Relaxed structures: Cmcm Hf3AlN(001) on Cmcm Ta3N5(001)

3 cells of Hf3AlN(001) on 3 of Ta3N5(001), with [3-10] along [310]; the film is strained by +3.6% and +2.6% in the plane and −1.9% along its normal. The learned potential PET-MAD placed the film on the substrate, for up to three pairs of terminations. DFT then relaxed up to 6 Å on each side of the interface, with the rest of the substrate held and the rest of the film rigid, and the same atoms of each slab alone.

The interface (9 Al, 27 Hf, 84 N and 45 Ta atoms), relaxed in r2SCAN+rVV10:
165
Lattice="5.811 5.1202 0 -5.811 5.1202 0 0 0 50.4" pbc="T T F"
N -1.94 2.02 6.75
N 1.934 2.02 6.75
N -0.003 7.14 6.75
Ta -0.003 1.461 7.016
Ta -1.94 6.581 7.016
Ta 1.934 6.581 7.016
N -1.939 4.817 7.473
N 1.935 4.817 7.473
N -0.002 9.937 7.473
Ta -1.938 3.241 8.576
Ta 1.936 3.241 8.576
Ta -0.001 8.361 8.576
N -0.001 2.507 8.685
N -1.938 7.627 8.685
N 1.936 7.627 8.685
N -1.935 4.658 10.083
N 1.939 4.658 10.083
N 0.002 9.778 10.083
N -1.938 1.987 10.487
N 1.937 1.987 10.487
N -0.001 7.107 10.487
Ta 0.002 1.381 10.685
Ta -1.935 6.501 10.685
Ta 1.939 6.501 10.685
Ta -1.937 3.752 11.897
Ta 1.937 3.752 11.897
Ta 0 8.872 11.897
N 0 3.158 12.037
N -1.937 8.278 12.037
N 1.937 8.278 12.037
N 0 0.482 12.505
N -1.937 5.602 12.505
N 1.937 5.602 12.505
Ta 0 2.016 13.849
N -1.937 2.694 13.849
N 1.937 2.694 13.849
Ta -1.937 7.136 13.849
Ta 1.937 7.136 13.849
N 0 7.814 13.849
N 0 0.482 15.193
N -1.937 5.602 15.193
N 1.937 5.602 15.193
N 0 3.158 15.66
N -1.937 8.278 15.66
N 1.937 8.278 15.66
Ta -1.937 3.752 15.8
Ta 1.937 3.752 15.8
Ta 0 8.872 15.8
Ta 0 1.369 17.033
Ta -1.937 6.489 17.033
Ta 1.937 6.489 17.033
N -1.937 1.963 17.173
N 1.937 1.963 17.173
N 0 7.083 17.173
N -1.937 4.639 17.641
N 1.937 4.639 17.641
N 0 9.759 17.641
N 0 2.426 18.985
Ta -1.937 3.104 18.985
Ta 1.937 3.104 18.985
N -1.937 7.547 18.985
N 1.937 7.547 18.985
Ta 0 8.224 18.985
N -1.937 4.639 20.329
N 1.937 4.639 20.329
N 0 9.759 20.329
N -1.937 1.963 20.796
N 1.937 1.963 20.796
N 0 7.083 20.796
Ta 0 1.369 20.936
Ta -1.937 6.489 20.936
Ta 1.937 6.489 20.936
Ta -1.937 3.752 22.169
Ta 1.937 3.752 22.169
Ta 0 8.872 22.169
N 0 3.158 22.309
N -1.937 8.278 22.309
N 1.937 8.278 22.309
N 0 0.482 22.777
N -1.937 5.602 22.777
N 1.937 5.602 22.777
Ta 0 2.016 24.121
N -1.937 2.694 24.121
N 1.937 2.694 24.121
Ta -1.937 7.136 24.121
Ta 1.937 7.136 24.121
N 0 7.814 24.121
N 0 0.482 25.465
N -1.937 5.602 25.465
N 1.937 5.602 25.465
N 0 3.158 25.932
N -1.937 8.278 25.932
N 1.937 8.278 25.932
Ta -1.937 3.752 26.072
Ta 1.937 3.752 26.072
Ta 0 8.872 26.072
Ta 1.9 6.562 27.206
Ta 0.005 1.382 27.286
Ta -1.908 6.523 27.276
N 1.961 1.899 27.369
N -1.959 1.952 27.362
N 0 7.132 27.428
N -1.89 4.669 28.014
N 1.931 4.652 28.052
N -0.051 9.862 28.217
N -0.02 2.532 29.103
Ta 1.932 3.005 29.244
Ta -1.948 3.083 29.189
N -1.889 7.509 29.22
N 1.89 7.793 29.206
Ta -0.013 8.287 29.516
Ta 1.933 5.77 29.85
Ta -0.034 0.706 30.162
N 3.749 6.077 30.443
N -3.871 6.141 30.559
Ta -1.801 6.037 30.678
N -1.827 4.027 30.937
N 1.596 4.025 30.971
N 0.27 6.44 31.073
N 0.03 9.218 31.464
Hf -3.737 4.209 32.087
Hf 1.972 2.445 32.29
Hf 1.953 5.684 32.478
N -2.219 5.841 32.755
Hf -0.741 7.63 32.788
N -2.434 2.228 32.904
Hf -0.91 3.809 32.869
N 3.44 4.069 32.947
Hf 4.884 5.709 32.954
Al 0.626 2.241 34.842
Hf -2.753 5.746 34.819
Al 0.507 5.737 34.844
Hf 2.849 7.522 34.929
Al 0.639 9.268 34.852
Hf 2.9 4.013 34.95
Hf -0.86 4.033 36.644
Hf 4.93 5.768 36.633
Hf -0.857 7.484 36.651
N -2.343 2.343 37.07
N 3.468 4.05 37.07
N -2.343 5.756 37.07
Hf 2.004 2.344 37.471
Hf -3.807 4.051 37.471
Hf 2.004 5.757 37.471
Al 0.499 0.635 39.217
Hf -1.801 2.346 39.232
Al 0.499 4.049 39.217
Hf 4.01 4.052 39.232
Hf -1.801 5.759 39.232
Al 0.499 7.462 39.217
Hf 1.998 2.344 40.985
Hf -3.813 4.051 40.985
Hf 1.998 5.757 40.985
N -2.36 2.345 41.357
N 3.451 4.051 41.357
N -2.36 5.758 41.357
Hf -0.863 4.051 41.794
Hf 4.948 5.758 41.794
Hf -0.863 7.465 41.794
Hf 2.937 4.051 43.436
Hf -2.874 5.758 43.436
Hf 2.937 7.465 43.436
Al 0.576 2.345 43.639
Al 0.576 5.759 43.639
Al 0.576 9.172 43.639

The strained slab of Cmcm Hf3AlN(001) alone (9 Al, 27 Hf and 9 N atoms), relaxed in r2SCAN+rVV10:
45
Lattice="5.811 5.1202 0 -5.811 5.1202 0 0 0 25.6" pbc="T T F"
Hf 1.949 2.326 7.188
Hf -3.863 4.031 7.188
Hf 1.947 5.739 7.188
N -2.437 2.323 7.385
N 3.374 4.03 7.384
N -2.436 5.737 7.384
Hf -0.937 4.029 7.867
Hf 4.873 5.735 7.867
Hf -0.937 7.442 7.867
Al 0.567 2.322 9.622
Al 0.566 5.735 9.623
Al 0.566 9.15 9.623
Hf 2.883 4.03 9.659
Hf -2.928 5.736 9.659
Hf 2.883 7.443 9.659
Hf -0.886 4.029 11.411
Hf 4.926 5.736 11.411
Hf -0.885 7.442 11.411
N -2.365 2.322 11.821
N 3.446 4.028 11.821
N -2.365 5.735 11.821
Hf 1.982 2.323 12.222
Hf -3.829 4.029 12.222
Hf 1.982 5.736 12.222
Al 0.477 0.614 13.968
Hf -1.823 2.325 13.983
Al 0.477 4.028 13.968
Hf 3.988 4.031 13.983
Hf -1.823 5.738 13.983
Al 0.477 7.441 13.968
Hf 1.976 2.323 15.736
Hf -3.835 4.029 15.736
Hf 1.976 5.736 15.736
N -2.382 2.324 16.109
N 3.429 4.03 16.109
N -2.382 5.737 16.109
Hf -0.885 4.03 16.546
Hf 4.926 5.737 16.546
Hf -0.885 7.444 16.546
Hf 2.915 4.03 18.187
Hf -2.896 5.737 18.187
Hf 2.915 7.444 18.187
Al 0.554 2.324 18.39
Al 0.554 5.738 18.39
Al 0.554 9.151 18.39

The interface (9 Al, 27 Hf, 84 N and 45 Ta atoms), relaxed in r2SCAN+rVV10:
165
Lattice="5.811 5.1202 0 -5.811 5.1202 0 0 0 50.4" pbc="T T F"
N -1.94 2.02 6.692
N 1.934 2.02 6.692
N -0.003 7.14 6.692
Ta -0.003 1.461 6.958
Ta -1.94 6.581 6.958
Ta 1.934 6.581 6.958
N -1.939 4.817 7.415
N 1.935 4.817 7.415
N -0.002 9.937 7.415
Ta -1.938 3.241 8.518
Ta 1.936 3.241 8.518
Ta -0.001 8.361 8.518
N -0.001 2.507 8.627
N -1.938 7.627 8.627
N 1.936 7.627 8.627
N -1.935 4.658 10.025
N 1.939 4.658 10.025
N 0.002 9.778 10.025
N -1.938 1.987 10.429
N 1.937 1.987 10.429
N -0.001 7.107 10.429
Ta 0.002 1.381 10.627
Ta -1.935 6.501 10.627
Ta 1.939 6.501 10.627
Ta -1.937 3.752 11.839
Ta 1.937 3.752 11.839
Ta 0 8.872 11.839
N 0 3.158 11.979
N -1.937 8.278 11.979
N 1.937 8.278 11.979
N 0 0.482 12.447
N -1.937 5.602 12.447
N 1.937 5.602 12.447
Ta 0 2.016 13.791
N -1.937 2.694 13.791
N 1.937 2.694 13.791
Ta -1.937 7.136 13.791
Ta 1.937 7.136 13.791
N 0 7.814 13.791
N 0 0.482 15.135
N -1.937 5.602 15.135
N 1.937 5.602 15.135
N 0 3.158 15.602
N -1.937 8.278 15.602
N 1.937 8.278 15.602
Ta -1.937 3.752 15.742
Ta 1.937 3.752 15.742
Ta 0 8.872 15.742
Ta 0 1.369 16.975
Ta -1.937 6.489 16.975
Ta 1.937 6.489 16.975
N -1.937 1.963 17.115
N 1.937 1.963 17.115
N 0 7.083 17.115
N -1.937 4.639 17.583
N 1.937 4.639 17.583
N 0 9.759 17.583
N 0 2.426 18.927
Ta -1.937 3.104 18.927
Ta 1.937 3.104 18.927
N -1.937 7.547 18.927
N 1.937 7.547 18.927
Ta 0 8.224 18.927
N -1.937 4.639 20.271
N 1.937 4.639 20.271
N 0 9.759 20.271
N -1.937 1.963 20.738
N 1.937 1.963 20.738
N 0 7.083 20.738
Ta 0 1.369 20.878
Ta -1.937 6.489 20.878
Ta 1.937 6.489 20.878
Ta -1.937 3.752 22.111
Ta 1.937 3.752 22.111
Ta 0 8.872 22.111
N 0 3.158 22.251
N -1.937 8.278 22.251
N 1.937 8.278 22.251
N 0 0.482 22.719
N -1.937 5.602 22.719
N 1.937 5.602 22.719
Ta 0 2.016 24.063
N -1.937 2.694 24.063
N 1.937 2.694 24.063
Ta -1.937 7.136 24.063
Ta 1.937 7.136 24.063
N 0 7.814 24.063
N 0 0.482 25.407
N -1.937 5.602 25.407
N 1.937 5.602 25.407
N 0 3.158 25.874
N -1.937 8.278 25.874
N 1.937 8.278 25.874
Ta -1.937 3.752 26.014
Ta 1.937 3.752 26.014
Ta 0 8.872 26.014
Ta 0.006 1.389 27.23
Ta 1.95 6.509 27.237
Ta -1.966 6.568 27.181
N 1.908 1.962 27.319
N 0.019 7.061 27.291
N -1.932 2.041 27.387
N 1.905 4.659 27.882
N 0.043 9.766 27.874
N -1.916 4.785 28.22
N -1.973 7.766 28.943
Ta -0.011 8.198 29.129
N 0.038 2.403 29.182
N 1.923 7.498 29.2
Ta 1.922 3.205 29.259
Ta -1.919 2.97 29.375
Ta -1.959 5.918 30.042
N -3.685 6.615 30.688
N -0.089 9.37 30.671
Ta 0.157 1.01 30.804
N 1.821 4.415 30.821
N -0.237 6.543 30.759
N 3.93 6.574 30.815
Ta 1.856 6.357 30.97
N -2.114 4.159 31.052
Hf -0.513 8.229 32.378
Hf -0.549 4.858 32.47
Al -3.281 3.633 32.552
Al -3.323 6.665 32.589
Al 2.477 4.308 32.662
Hf -1.53 1.443 32.92
Hf 1.315 6.584 34.162
Hf -4.822 4.967 34.387
Hf 0.913 3.034 34.464
N -0.367 4.883 34.731
N -0.367 8.254 34.682
N -0.532 1.418 34.851
Hf -1.771 6.559 34.951
Hf -1.951 3.272 35.185
Hf 3.926 4.724 35.208
Hf 0.023 1.442 36.946
Al 2.418 3.047 36.897
Hf 0.137 4.86 36.903
Al -3.397 4.964 36.893
Al 2.445 6.553 36.911
Hf 0.155 8.26 36.895
Hf -1.904 3.148 38.688
Hf 3.907 4.854 38.688
Hf -1.904 6.561 38.688
N -0.438 1.439 39.085
N -0.438 4.852 39.085
N -0.438 8.266 39.085
Hf 1.029 3.149 39.474
Hf -4.782 4.855 39.474
Hf 1.029 6.562 39.474
Hf -0.957 1.443 41.244
Hf -0.957 4.857 41.244
Hf -0.957 8.27 41.244
Al -3.307 3.148 41.261
Al 2.504 4.855 41.261
Al -3.307 6.562 41.261
Hf 1.007 3.148 43.063
Hf -4.804 4.855 43.063
Hf 1.007 6.561 43.063
N -0.505 1.444 43.512
N -0.505 4.857 43.512
N -0.505 8.271 43.512
Hf -1.919 3.15 43.695
Hf 3.892 4.857 43.695
Hf -1.919 6.564 43.695

The strained slab of Cmcm Hf3AlN(001) alone (9 Al, 27 Hf and 9 N atoms), relaxed in r2SCAN+rVV10:
45
Lattice="5.811 5.1202 0 -5.811 5.1202 0 0 0 25.6" pbc="T T F"
Al -3.216 3.159 7.16
Al 2.595 4.866 7.16
Al -3.216 6.572 7.16
Hf -0.843 1.452 7.415
Hf -0.842 4.866 7.415
Hf -0.843 8.279 7.415
Hf 1.164 3.159 9.016
Hf -4.647 4.866 9.016
Hf 1.164 6.572 9.016
N -0.37 1.452 9.476
N -0.37 4.866 9.476
N -0.37 8.279 9.476
Hf -1.828 3.159 9.86
Hf 3.983 4.866 9.86
Hf -1.828 6.572 9.86
Hf 0.181 1.452 11.608
Al 2.484 3.159 11.623
Al -3.328 4.866 11.623
Hf 0.181 4.866 11.608
Al 2.484 6.572 11.623
Hf 0.181 8.279 11.608
Hf -1.82 3.159 13.384
Hf 3.991 4.866 13.384
Hf -1.82 6.572 13.384
N -0.355 1.45 13.781
N -0.354 4.864 13.781
N -0.354 8.277 13.781
Hf 1.112 3.16 14.17
Hf -4.699 4.867 14.17
Hf 1.113 6.573 14.17
Hf -0.873 1.455 15.94
Hf -0.873 4.868 15.94
Hf -0.873 8.282 15.94
Al -3.224 3.16 15.957
Al 2.587 4.867 15.957
Al -3.224 6.573 15.957
Hf 1.09 3.159 17.759
Hf -4.721 4.866 17.759
Hf 1.09 6.573 17.759
N -0.421 1.455 18.208
N -0.421 4.869 18.208
N -0.421 8.282 18.208
Hf -1.835 3.162 18.391
Hf 3.976 4.868 18.391
Hf -1.835 6.575 18.391
